Relaxed surfaces of BeAl2Ta2O9 (Cc)

Miller indices refer to the conventional cell with roughly a = 16.5 Å, b = 4.8 Å, c = 7.1 Å, beta = 108.3°. A slab's termination, or an adsorbate's site, needn't be the most stable one. Unless it was free, the lattice is the bulk crystal's, which may come from another functional.

A (20-1) slab (8 Al, 4 Be, 36 O and 8 Ta atoms), relaxed in r2SCAN with the first 21 atoms held:
56
Lattice="4.8265 0 0 2.4132 9.2241 0 0 0 27.1099" pbc="T T F"
O 3.309 8.895 11.434
Al 2.44 0.699 11.506
O 6.527 6.521 11.56
Ta 4.906 3.15 11.869
O 3.309 4.366 12.181
O 1.59 2.114 12.522
Ta 2.396 7.819 12.737
O 5.638 8.926 12.963
O 5.543 4.361 13.334
Be 4.166 5.222 13.435
O 3.945 6.819 13.388
O 3.868 2.359 13.674
Al 2.267 3.384 13.751
O 3.299 9.115 14.197
O 6.344 7.102 14.547
Al 4.8 8.131 14.618
O 3.126 4.728 14.673
Ta 4.747 1.357 14.982
O 1.518 2.573 15.294
O 3.237 0.321 15.634
Ta 2.43 6.026 15.849
O 4.181 5.744 7.445
O 1.346 3.427 7.853
O 3.844 1.506 8.328
O 3.081 8.459 8.324
Al 3.242 6.783 8.494
Ta 5.136 4.708 8.671
Al 2.541 2.544 8.841
O 1.714 6.076 9.061
Ta 4.772 0.441 9.542
O 3.49 3.931 9.486
O 1.558 1.523 9.889
O 4.123 6.303 10.025
O 5.696 8.606 10.221
Be 5.503 7.063 10.421
O 5.895 4.162 10.527
Al 2.642 5.188 10.712
O 3.903 1.712 11.051
O 4.019 7.091 15.955
O 4.072 2.572 16.383
Be 5.451 3.409 16.532
O 5.753 4.981 16.495
O 0.93 0.529 16.789
Al 2.533 1.487 16.89
O 6.426 7.282 17.378
O 3.432 5.179 17.597
O 1.574 2.847 17.727
Al 4.952 6.291 17.864
O 3.27 0.728 18.289
Ta 2.668 8.775 18.274
O 3.981 7.54 18.708
Ta 2.369 4.148 18.784
O 5.791 5.263 19.22
Be 3.855 1.524 19.496
O 0.285 0.636 19.786
O 3.35 2.992 19.843

A (11-2) slab (16 Al, 8 Be, 72 O and 16 Ta atoms), relaxed in r2SCAN with the first 48 atoms held:
112
Lattice="8.7383 0 0 -3.9524 11.0397 0 0 0 27.4394" pbc="T T F"
O 3.06 2.234 11.635
O 1.026 3.972 11.623
Al 6.07 2.861 11.842
Al -0.26 8.421 11.874
Al 5.099 9.341 11.985
O -0.181 10.256 12.033
Be -0.124 0.927 12.051
Al 2.787 4.042 12.159
Ta -0.458 4.981 12.2
O 1.699 8.587 12.191
Ta 1.944 10.526 12.22
Ta 4.882 6.031 12.34
Ta 2.533 0.632 12.435
O 4.669 4.099 12.352
O 2.881 5.909 12.353
O 3.812 10.567 12.471
O 5.459 1.294 12.794
Be 2.634 7.443 12.836
O 4.316 7.892 12.927
O -2.085 6.073 13.087
O 0.884 1.471 13.206
O 7.211 3.423 13.195
O -2.482 9.949 13.367
O -0.438 8.039 13.76
O 2.418 3.724 13.993
O 0.152 5.379 14.015
O 3.154 0.978 14.244
O 1.361 10.295 14.262
O 4.393 5.876 14.508
O 2.359 7.614 14.496
Al 5.025 1.024 14.747
Al -1.335 6.504 14.715
Al 1.646 1.944 14.858
O 5.104 2.859 14.905
Be 1.209 4.569 14.923
Al 4.12 7.684 15.032
O 6.984 1.19 15.064
Ta 7.23 3.129 15.093
Ta 0.875 8.623 15.073
O -2.737 7.741 15.225
O 4.214 9.551 15.226
Ta -2.524 9.674 15.213
O 0.359 3.169 15.344
Ta 3.866 4.274 15.307
Be 7.919 0.046 15.709
O 6.792 4.936 15.666
O 0.863 0.495 15.8
O -0.752 9.716 15.96
O 0.789 7.204 7.238
O 5.628 0.547 8.1
O 4.093 4.08 8.232
O 4.57 7.277 8.385
O 7.113 3.156 8.458
O 8.483 0.597 8.707
O -2.351 9.688 8.704
O -1.5 6.515 8.913
Ta 0.584 6.976 8.928
Al 0.654 10.541 9.12
O 3.235 0.627 9.208
Ta 6.928 1.435 9.194
Al -1.302 4.691 9.191
O 0.453 4.935 9.191
Al 3.817 5.624 9.178
Al 1.395 0.45 9.306
O 1.621 2.418 9.348
Ta 3.582 2.676 9.394
Be 3.538 7.972 9.373
Ta -2.693 8.059 9.421
O 2.466 6.864 9.481
O 0.249 8.824 9.546
Be 1.316 3.873 9.98
O 5.241 2.418 10.263
O 2.942 4.35 10.274
O 4.369 8.803 10.351
O 1.917 10.793 10.369
O 5.02 6.121 10.481
O 6.979 4.373 10.902
O 1.098 0.107 11.116
O 7.54 1.749 11.117
O -2.085 8.404 11.285
O -0.045 6.65 11.39
O 2.163 5.102 16.007
O -0.224 7.019 16.096
O 2.817 2.555 16.245
O 4.837 0.666 16.516
O 3.656 7.211 16.855
O 1.482 8.981 16.873
O 6.641 2.949 17.16
O 4.44 4.662 17.163
Al 6.38 4.723 17.45
O 7.707 0.361 17.466
Al 2.835 5.663 17.534
O -3.005 9.65 17.473
Al 0.785 0.407 17.701
Be 2.581 8.133 17.744
Al -0.01 10.087 17.698
Ta 5.97 1.102 17.899
Ta -0.29 6.827 17.958
O 2.618 0.439 18.11
Ta 2.916 2.377 18.088
O 6.381 6.434 18.102
O -0.509 4.79 18.209
O 1.58 6.724 18.279
O 0.868 2.145 18.365
Be 0.637 3.733 18.382
O 2.185 4.165 18.527
O -0.606 8.55 18.486
Ta 5.254 8.162 18.597
O 4.643 2.344 18.811
O 1.244 10.775 18.842
O 3.47 8.52 18.948
O -2.853 8.464 20.174
